Relaxed point defects in BeB2O4 (R-3)

Each is one defect in a periodic cell, named by the atoms that it adds and removes. Nearby atoms may have rearranged, and its site needn't be the most stable one. Unless it was free, the lattice is the bulk crystal's, which may come from another functional.

One interstitial Na atom (B24Be12NaO48, charge +1), loosely relaxed in r2SCAN:
85
Lattice="5.8076 -3.353 5.0992 -5.8076 -3.353 5.0992 0 -6.706 -5.0992" pbc="T T T"
Na 0.001 -6.708 -2.037
O -1.832 -7.907 -1.827
O 1.953 -7.697 -1.828
O -0.124 -4.521 -1.828
O 0.125 -8.828 -0.75
O -1.901 -5.76 -0.752
O 1.772 -5.536 -0.751
B -1.375 -8.69 -0.632
B 2.4 -6.905 -0.634
B -1.032 -4.528 -0.633
O 3.882 -9.184 -0.549
O -4.086 -8.831 -0.547
O 0.202 -2.107 -0.548
O 1.999 -10.131 0.63
B 3.458 -9.961 0.621
Be 1.039 -8.83 0.629
B -4.552 -8.074 0.62
O -1.625 -7.998 0.637
O 1.926 -7.47 0.636
O -3.963 -6.728 0.631
Be -2.357 -6.549 0.629
O -0.305 -4.656 0.636
Be 1.316 -4.745 0.629
O 1.964 -3.264 0.632
B 1.088 -2.085 0.621
B -1.007 -11.279 1.905
Be -3.389 -10.236 1.896
O -1.825 -10.041 1.904
O 3.896 -9.301 1.908
O -4.194 -8.783 1.906
B -1.253 -8.683 1.911
Be 4.747 -7.874 1.895
B 2.332 -6.805 1.91
O 3.795 -6.618 1.904
B 4.462 -5.293 1.906
B -1.085 -4.637 1.909
B -3.459 -3.55 1.906
O -1.977 -3.463 1.906
Be -1.365 -2.011 1.895
O 0.296 -2.038 1.907
O 0.202 -8.797 1.994
O -1.909 -5.84 1.994
O 1.705 -5.488 1.994
O -1.728 -7.938 3.088
O 1.928 -7.588 3.087
O -0.204 -4.594 3.087
Be 1.307 -11.47 3.174
O -0.302 -11.381 3.192
O 1.936 -9.969 3.18
B 3.37 -9.867 3.178
B 1.065 -8.77 3.178
B -4.423 -8.049 3.179
O -3.794 -6.756 3.181
B -2.319 -6.6 3.178
Be -4.779 -5.461 3.173
B 1.25 -4.752 3.177
O 4.201 -4.63 3.194
O -3.899 -4.111 3.193
O 1.856 -3.398 3.179
Be 3.47 -3.195 3.172
B 1.046 -2.21 3.18
O 0.296 -8.74 4.444
O -1.908 -5.952 4.446
O 1.609 -5.432 4.444
B -1.079 -11.342 4.456
O -1.954 -10.147 4.458
Be -1.314 -8.658 4.461
Be 2.342 -6.869 4.462
O 3.952 -6.678 4.457
B 4.551 -5.324 4.458
Be -1.033 -4.596 4.462
B -3.478 -3.457 4.457
O -2.006 -3.299 4.457
O -0.205 -11.31 5.643
O 4.089 -4.578 5.643
O -3.888 -4.23 5.643
B 1.014 -8.846 5.727
B -2.359 -6.519 5.728
B 1.343 -4.76 5.727
O -1.792 -7.886 5.823
O 1.914 -7.671 5.824
O -0.124 -4.565 5.823
O 0.125 -8.847 6.907
O -1.917 -5.746 6.907
O 1.789 -5.528 6.908

One interstitial Na atom (B24Be12NaO48, charge -1), loosely relaxed in r2SCAN:
85
Lattice="5.8076 -3.353 5.0992 -5.8076 -3.353 5.0992 0 -6.706 -5.0992" pbc="T T T"
Be -0.436 -7.603 -3.519
Na -2.512 -8.056 -2.67
O -0.445 -6.832 -2.282
B 1.28 -4.769 -1.913
O 1.912 -7.731 -1.802
O -0.169 -4.47 -1.787
B -1.245 -6.966 -1.258
O 3.754 -9.166 -0.665
O 0.123 -8.936 -0.698
O 1.697 -5.57 -0.734
O -4.19 -8.889 -0.56
B 2.294 -6.932 -0.617
O -1.739 -5.847 -0.564
B -1.002 -4.526 -0.572
B -1.346 -8.553 -0.516
O 0.211 -2.191 -0.549
O 1.928 -10.241 0.597
B 3.357 -9.817 0.568
B -4.617 -8.111 0.622
O -4.012 -6.779 0.649
O 1.99 -3.352 0.599
B 1.142 -2.205 0.6
Be 0.993 -8.907 0.679
O 1.825 -7.495 0.653
Be -2.419 -6.581 0.725
Be 1.281 -4.81 0.656
O -0.299 -4.572 0.709
O -1.677 -8.03 0.811
O 3.634 -9.107 1.668
B -1.112 -11.307 1.91
Be -3.493 -10.248 1.941
O -1.917 -10.081 1.943
O -4.239 -8.803 1.899
Be 4.639 -7.999 1.909
B 2.286 -6.887 1.944
O 3.747 -6.642 1.934
B 4.434 -5.355 1.936
B -1.159 -4.573 1.944
B -3.496 -3.637 1.904
O -2.08 -3.485 1.921
O 0.387 -2.154 1.855
O 0.14 -8.851 2.027
B -1.294 -8.727 2.003
O -1.936 -5.859 2.047
O 1.644 -5.547 2.024
O 1.9 -7.674 3.112
O -0.263 -4.575 3.118
Be 3.41 -3.251 3.139
Be 1.109 -11.475 3.204
O -0.439 -11.425 3.19
O 1.748 -10.111 3.205
B 1.063 -8.937 3.199
O -1.762 -7.975 3.172
O -3.82 -6.814 3.187
B -2.351 -6.632 3.209
Be -4.799 -5.54 3.17
B 1.182 -4.793 3.19
O 4.186 -4.667 3.212
O -3.942 -4.178 3.212
O 1.815 -3.456 3.183
B 1.023 -2.214 3.209
O 1.515 -5.514 4.449
B -3.517 -3.465 4.448
O -2.07 -3.198 4.435
B -1.186 -11.358 4.452
O -2.037 -10.163 4.497
O 0.235 -8.785 4.486
Be -1.349 -8.706 4.512
Be 2.301 -6.946 4.461
O 3.915 -6.689 4.508
O -1.937 -5.949 4.462
B 4.559 -5.349 4.489
Be -1.107 -4.521 4.459
O -0.267 -11.345 5.626
O 4.253 -4.44 5.612
O -3.909 -4.271 5.642
B 0.966 -8.905 5.725
B -2.354 -6.57 5.719
B 1.229 -4.832 5.718
O 1.894 -7.762 5.82
O -0.228 -4.567 5.826
O -1.797 -7.923 5.851
O 0.095 -8.897 6.925
O -1.98 -5.794 6.893
O 1.58 -5.655 6.898

One interstitial Na atom (B24Be12NaO48, charge -3), loosely relaxed in r2SCAN:
85
Lattice="5.8076 -3.353 5.0992 -5.8076 -3.353 5.0992 0 -6.706 -5.0992" pbc="T T T"
Na -0.01 -6.683 -2.544
O -1.826 -7.906 -1.828
O 1.847 -7.694 -1.826
O -0.083 -4.531 -1.822
O 2.084 -5.448 -0.905
O 0.057 -8.892 -0.753
O -1.835 -5.764 -0.728
O -4.027 -8.814 -0.563
B -1.395 -8.76 -0.648
B 1.573 -6.742 -0.617
B -1.015 -4.513 -0.649
O 0.211 -2.106 -0.566
O 3.856 -9.174 -0.545
O 2.029 -10.2 0.629
B 3.393 -9.937 0.614
O -1.712 -8.149 0.645
B -4.508 -8.046 0.637
Be 0.48 -7.778 0.587
O -4.075 -6.717 0.612
O 2.002 -3.187 0.624
B 1.117 -2.128 0.628
O 2.075 -7.45 0.675
Be -1.33 -6.622 0.749
O -0.358 -4.571 0.651
Be 0.526 -5.901 0.775
O 3.847 -9.271 1.932
O -4.098 -8.749 1.895
Be 4.768 -7.871 1.894
B 2.41 -6.79 1.898
B -1.126 -4.584 1.927
B -3.479 -3.539 1.911
O -2.003 -3.422 1.938
O 0.264 -2.099 1.898
Be -1.365 -2.001 1.895
Be -3.368 -10.232 1.977
O -1.802 -10.109 1.96
B -1.24 -8.76 1.954
O 0.197 -8.849 2.003
O 3.865 -6.586 1.95
O -1.96 -5.77 2.002
O 1.691 -5.515 1.979
B 1.078 -8.752 3.146
O -1.684 -7.906 3.059
O 1.999 -7.602 3.076
B -2.312 -6.589 3.148
B 1.258 -4.758 3.127
O -0.209 -4.585 3.082
O -0.233 -11.511 3.175
Be 1.345 -11.457 3.172
O 1.949 -9.966 3.204
B 3.384 -9.85 3.234
B -4.327 -8.034 3.209
O -3.777 -6.709 3.154
Be -4.772 -5.468 3.161
O 4.203 -4.596 3.208
O -3.931 -4.1 3.204
O 1.838 -3.399 3.179
Be 3.435 -3.16 3.197
B 1.003 -2.208 3.214
O 0.341 -8.611 4.423
O 3.953 -6.654 4.449
O -1.886 -5.963 4.434
O 1.601 -5.449 4.418
O -2.025 -3.365 4.447
B -1.039 -11.331 4.484
O -1.641 -10.145 4.497
Be -1.338 -8.693 4.463
Be 2.338 -6.876 4.454
B 4.57 -5.3 4.462
Be -1.014 -4.632 4.472
B -3.501 -3.453 4.479
O -0.161 -11.523 5.702
B 1.033 -8.853 5.696
B -2.404 -6.529 5.726
B 1.368 -4.724 5.712
O 4.146 -4.558 5.656
O -3.947 -4.175 5.676
O -1.771 -7.862 5.841
O 1.938 -7.65 5.834
O -0.123 -4.617 5.823
O 0.133 -8.796 6.914
O -1.92 -5.755 6.926
O 1.802 -5.531 6.908
B -1.325 -8.608 7.001
B -0.972 -4.635 7.031

One interstitial Na atom (B24Be12NaO48, charge -2, atomic moments summing to 0.6 μB), loosely relaxed in r2SCAN:
85
Lattice="5.8076 -3.353 5.0992 -5.8076 -3.353 5.0992 0 -6.706 -5.0992" pbc="T T T"
Be -0.392 -7.563 -3.571
O -0.4 -6.605 -2.49
Na -2.366 -8.197 -2.387
O 1.901 -7.727 -1.806
O -0.14 -4.391 -1.76
B -0.948 -6.731 -1.259
O 3.755 -9.192 -0.669
O 0.183 -8.983 -0.676
O -1.799 -5.702 -0.656
O 1.719 -5.557 -0.735
O -4.158 -8.882 -0.565
B 2.291 -6.936 -0.618
B -1.023 -4.463 -0.562
O 0.168 -2.206 -0.522
B -0.847 -8.025 -0.425
O 1.917 -10.265 0.575
B 3.336 -9.855 0.587
B -4.593 -8.116 0.606
O -4.013 -6.763 0.626
Be -2.414 -6.547 0.643
O 1.96 -3.345 0.607
B 1.081 -2.22 0.643
Be 1.052 -8.939 0.704
O 1.822 -7.49 0.651
Be 1.26 -4.818 0.654
O -0.313 -4.558 0.718
O -1.641 -8.012 0.758
O 3.53 -9.074 1.643
Be -3.511 -10.232 1.934
O -1.921 -10.093 1.929
O -4.181 -8.751 1.901
Be 4.661 -8.115 1.934
B 2.29 -6.898 1.946
B 4.416 -5.389 1.935
B -3.531 -3.65 1.917
O -2.115 -3.538 1.934
O 0.315 -2.184 1.915
O 0.139 -8.868 2.007
B -1.298 -8.741 1.954
O 3.745 -6.671 1.953
O -1.927 -5.887 2.023
O 1.641 -5.552 2.019
B -1.174 -4.593 1.957
O -1.781 -8.011 3.133
O 1.867 -7.669 3.113
O -0.27 -4.6 3.124
Be 3.411 -3.261 3.133
Be 1.13 -11.481 3.196
O -0.436 -11.447 3.184
O 1.747 -10.111 3.193
B 1.055 -8.947 3.193
B -4.51 -8.089 3.19
O -3.813 -6.793 3.192
B -2.344 -6.657 3.188
Be -4.842 -5.556 3.175
B 1.167 -4.808 3.188
O 4.181 -4.669 3.21
O -4.071 -4.179 3.187
O 1.817 -3.47 3.173
B 1.037 -2.234 3.216
O 1.508 -5.523 4.445
B -1.182 -11.389 4.454
O -2.037 -10.187 4.498
O 0.213 -8.796 4.474
Be -1.369 -8.726 4.492
Be 2.281 -6.948 4.462
O 3.885 -6.649 4.528
O -1.908 -6.045 4.455
B 4.527 -5.334 4.506
Be -1.155 -4.555 4.467
B -3.536 -3.529 4.455
O -2.192 -3.471 4.473
O -0.261 -11.384 5.63
O 4.219 -4.442 5.646
B 0.944 -8.909 5.717
B -2.37 -6.596 5.712
B 1.235 -4.844 5.724
O -4.095 -4.249 5.704
O 1.843 -7.747 5.813
O -0.222 -4.61 5.832
O -1.836 -7.96 5.853
O 0.071 -8.924 6.91
O -1.994 -5.805 6.882
O 1.643 -5.625 6.903
B -1.112 -4.613 6.996

One interstitial Na atom (B24Be12NaO48, atomic moments summing to 0.3 μB), loosely relaxed in r2SCAN:
85
Lattice="5.8076 -3.353 5.0992 -5.8076 -3.353 5.0992 0 -6.706 -5.0992" pbc="T T T"
Na -0.003 -6.708 -1.884
O -1.841 -7.897 -1.814
O 1.947 -7.705 -1.814
O -0.112 -4.52 -1.813
O 0.107 -8.913 -0.765
O -1.965 -5.699 -0.765
O 1.855 -5.51 -0.765
O 3.886 -9.179 -0.551
O -4.084 -8.837 -0.551
B -1.384 -8.7 -0.629
B 2.414 -6.908 -0.629
B -1.036 -4.514 -0.628
O 0.196 -2.108 -0.551
O 1.989 -10.109 0.625
B 3.451 -9.949 0.623
Be 1.004 -8.752 0.616
B -4.534 -8.076 0.623
O -1.709 -8.069 0.647
O 2.029 -7.505 0.647
O -3.941 -6.73 0.625
Be -2.272 -6.556 0.617
Be 1.267 -4.814 0.617
O -0.326 -4.551 0.647
O 1.95 -3.283 0.625
B 1.079 -2.098 0.622
B -1.013 -11.29 1.907
Be -3.405 -10.253 1.901
O -1.837 -10.065 1.921
O 3.901 -9.294 1.908
O -4.192 -8.793 1.908
B -1.268 -8.694 1.907
Be 4.771 -7.881 1.901
B 2.352 -6.811 1.907
O 3.823 -6.618 1.922
B 4.474 -5.293 1.907
B -1.088 -4.618 1.907
B -3.465 -3.539 1.906
O -1.991 -3.44 1.92
Be -1.371 -1.988 1.901
O 0.288 -2.036 1.908
O 0.188 -8.825 1.993
O -1.928 -5.814 1.995
O 1.738 -5.485 1.994
O -1.721 -7.932 3.081
O 1.918 -7.584 3.081
O -0.202 -4.606 3.082
Be 1.314 -11.469 3.171
O -0.292 -11.398 3.188
O 1.932 -9.969 3.168
B 3.365 -9.843 3.181
B 1.057 -8.771 3.166
B -4.4 -8.054 3.181
O -3.792 -6.751 3.169
B -2.316 -6.593 3.167
Be -4.782 -5.467 3.17
B 1.256 -4.759 3.167
O 4.207 -4.615 3.188
O -3.919 -4.11 3.187
O 1.857 -3.402 3.168
Be 3.465 -3.188 3.171
B 1.031 -2.225 3.181
O -1.927 -10.146 4.443
O 0.301 -8.746 4.444
O 3.938 -6.656 4.443
O -1.916 -5.951 4.445
O 1.612 -5.426 4.444
O -2.017 -3.321 4.442
B -1.068 -11.341 4.454
Be -1.312 -8.652 4.458
Be 2.336 -6.87 4.458
B 4.545 -5.315 4.454
Be -1.029 -4.601 4.458
B -3.482 -3.467 4.454
O -0.191 -11.3 5.639
O 4.072 -4.575 5.639
O -3.886 -4.246 5.638
B 1.032 -8.853 5.722
B -2.374 -6.53 5.723
B 1.34 -4.74 5.723
O -1.785 -7.887 5.826
O 1.91 -7.662 5.825
O -0.13 -4.574 5.826
O 0.135 -8.855 6.902
O -1.928 -5.753 6.903
O 1.791 -5.515 6.902
